Relaxed crystal structures

KScH3 (Pm-3m), relaxed in r2SCAN:
{"group": "Pm-3m", "cell": {"a": 4.115}, "sites": [["K", "1a", 0, 0, 0], ["Sc", "1b", 0.5, 0.5, 0.5], ["H", "3c", 0, 0.5, 0.5]]}

YNiH3 (Pm-3m), relaxed in r2SCAN:
{"group": "Pm-3m", "cell": {"a": 3.507}, "sites": [["Y", "1a", 0, 0, 0], ["Ni", "1b", 0.5, 0.5, 0.5], ["H", "3c", 0, 0.5, 0.5]]}
